Relaxed crystal structures

LiIrBe2 (Fm-3m), relaxed in r2SCAN:
{"group": "Fm-3m", "cell": {"a": 5.472}, "sites": [["Be", "8c", 0.25, 0.25, 0.25], ["Li", "4a", 0, 0, 0], ["Ir", "4b", 0.5, 0.5, 0.5]]}

RuIrBe2 (Fm-3m), relaxed in PBE:
{"group": "Fm-3m", "cell": {"a": 5.582}, "sites": [["Be", "8c", 0.25, 0.25, 0.25], ["Ru", "4a", 0, 0, 0], ["Ir", "4b", 0.5, 0.5, 0.5]]}

IrBe2Al (Fm-3m), relaxed in PBE:
{"group": "Fm-3m", "cell": {"a": 5.624}, "sites": [["Be", "8c", 0.25, 0.25, 0.25], ["Al", "4a", 0, 0, 0], ["Ir", "4b", 0.5, 0.5, 0.5]]}

IrBe2Al (Fm-3m), relaxed in r2SCAN:
{"group": "Fm-3m", "cell": {"a": 5.596}, "sites": [["Be", "8c", 0.25, 0.25, 0.25], ["Al", "4a", 0, 0, 0], ["Ir", "4b", 0.5, 0.5, 0.5]]}

Li3Ir (Fm-3m), relaxed in PBE:
{"group": "Fm-3m", "cell": {"a": 5.973}, "sites": [["Li", "8c", 0.25, 0.25, 0.25], ["Li", "4a", 0, 0, 0], ["Ir", "4b", 0.5, 0.5, 0.5]]}

ScIrAl2 (Fm-3m), relaxed in PBE:
{"group": "Fm-3m", "cell": {"a": 6.298}, "sites": [["Al", "8c", 0.25, 0.25, 0.25], ["Sc", "4a", 0, 0, 0], ["Ir", "4b", 0.5, 0.5, 0.5]]}

Li2IrAl (Fm-3m), relaxed in PBE:
{"group": "Fm-3m", "cell": {"a": 5.881}, "sites": [["Li", "8c", 0.25, 0.25, 0.25], ["Al", "4a", 0, 0, 0], ["Ir", "4b", 0.5, 0.5, 0.5]]}
